Relaxed surfaces of K3CuSi2Sn2 (Pmmn)

Miller indices refer to the conventional cell with roughly a = 6.8 Å, b = 12.6 Å, c = 6.1 Å. A slab's termination, or an adsorbate's site, needn't be the most stable one. Unless it was free, the lattice is the bulk crystal's, which may come from another functional.

A (110) slab (4 Cu, 12 K, 8 Si and 8 Sn atoms), relaxed in r2SCAN:
32
Lattice="6.0566 0 0 0 13.8189 0 0 0 27.5032" pbc="T T F"
K 5.694 6.922 8.202
K 4.021 11.617 9.101
K 2.236 4.312 9.273
Si 2.75 7.852 9.602
Si 3.361 1.066 9.735
Sn 0.949 9.832 9.87
Sn 5.218 2.948 10.049
Cu 4.757 8.596 10.715
Cu 1.381 1.681 10.85
Sn 0.933 7.33 11.537
Sn 5.202 0.42 11.588
Si 2.771 9.251 11.729
Si 3.38 2.356 11.947
K 3.959 5.733 12.447
K 2.175 12.673 12.35
K 5.525 10.455 13.709
K 0.532 3.28 13.795
K 2.097 8.002 15.056
K 3.882 1.062 15.153
Si 2.677 11.379 15.556
Si 3.285 4.485 15.774
Sn 0.855 13.315 15.915
Sn 5.124 6.405 15.966
Cu 4.675 12.054 16.653
Cu 1.299 5.139 16.788
Sn 0.838 10.787 17.454
Sn 5.107 3.903 17.633
Si 2.696 12.669 17.768
Si 3.307 5.883 17.901
K 3.82 9.423 18.231
K 2.036 2.118 18.402
K 0.363 6.813 19.301

A (110) slab (4 Cu, 12 K, 8 Si and 8 Sn atoms), relaxed in r2SCAN with the first 12 atoms held:
32
Lattice="6.0566 0 0 0 13.8189 0 0 0 26.1559" pbc="T T F"
K 3.904 5.756 11.057
K 2.152 12.665 11.057
K 0.526 3.413 12.404
K 5.531 10.322 12.404
K 3.904 1.07 13.752
K 2.152 7.979 13.752
Si 3.339 4.499 14.293
Si 2.717 11.408 14.293
Sn 5.18 6.422 14.647
Sn 0.877 13.331 14.647
Cu 1.345 5.13 15.39
Cu 4.712 12.039 15.39
K 2.09 4.568 7.779
K 3.966 11.477 7.779
Si 3.299 1.044 8.511
Si 2.758 7.953 8.511
Sn 5.15 2.933 8.768
Sn 0.906 9.842 8.768
Cu 1.305 1.695 9.58
Cu 4.752 8.605 9.58
Sn 5.157 0.401 10.351
Sn 0.9 7.311 10.351
Si 3.318 2.354 10.665
Si 2.739 9.263 10.665
Sn 5.182 3.806 16.133
Sn 0.875 10.715 16.133
Si 3.351 5.747 16.546
Si 2.705 12.656 16.546
K 2.202 2.332 16.859
K 3.855 9.242 16.859
K 0.389 6.514 18.07
K 5.668 13.423 18.07

A (010) slab (2 Cu, 6 K, 4 Si and 4 Sn atoms), relaxed in r2SCAN:
16
Lattice="6.0566 0 0 0 6.8885 0 0 0 26.9555" pbc="T T F"
K 3.589 5.166 8.063
Sn 5.189 1.722 8.95
Cu 1.366 1.722 10.427
Si 3.368 0.479 10.525
Si 3.368 2.965 10.525
K 0.492 5.166 10.84
Sn 5.241 1.722 11.976
K 3.853 5.166 13.239
K 2.203 1.722 13.717
Sn 0.816 5.166 14.979
K 5.565 1.722 16.115
Si 2.688 3.923 16.43
Si 2.688 6.41 16.43
Cu 4.691 5.166 16.529
Sn 0.867 5.166 18.005
K 2.468 1.722 18.893

A (120) slab (6 Cu, 18 K, 12 Si and 12 Sn atoms), relaxed in r2SCAN with the first 28 atoms held:
48
Lattice="6.0566 0 0 0 18.2569 0 0 0 31.8207" pbc="T T F"
K 3.904 5.358 12.3
K 5.531 0.602 12.52
Cu 1.345 9.731 12.52
K 3.904 14.103 12.741
Si 3.339 10.686 13.351
Sn 5.18 8.753 13.645
Sn 0.877 4.179 13.656
Si 2.717 2.246 13.95
K 2.152 17.086 14.56
Cu 4.712 3.201 14.78
K 0.526 12.33 14.78
K 2.152 7.574 15.001
Si 2.717 4.156 15.611
Sn 0.877 2.223 15.905
Sn 5.18 15.907 15.916
Si 3.339 13.974 16.21
K 3.904 10.556 16.82
K 5.531 5.8 17.04
Cu 1.345 14.929 17.04
K 3.904 1.044 17.261
Si 3.339 15.884 17.871
Sn 0.877 9.377 18.176
Sn 5.18 13.951 18.165
Si 2.717 7.445 18.47
K 2.152 4.027 19.08
Cu 4.712 8.399 19.3
K 0.526 17.528 19.3
K 2.152 12.772 19.521
K 5.595 14.303 7.939
K 3.736 0.821 8.6
Sn 0.783 17.364 9.124
Si 2.604 15.366 9.225
K 2.181 11.904 10.183
Cu 4.605 16.294 10.187
K 0.418 7.488 10.432
Si 2.617 17.137 11.065
Sn 0.79 15.225 11.243
Sn 5.178 10.738 11.386
Si 3.353 8.778 11.642
Si 2.727 9.357 20.116
Sn 5.176 2.892 20.313
Sn 0.877 7.456 20.444
Si 3.344 0.938 20.669
Cu 1.335 1.928 21.439
K 3.925 6.295 21.876
Si 3.35 2.914 22.261
Sn 5.188 0.972 22.595
K 2.194 0.393 24.084
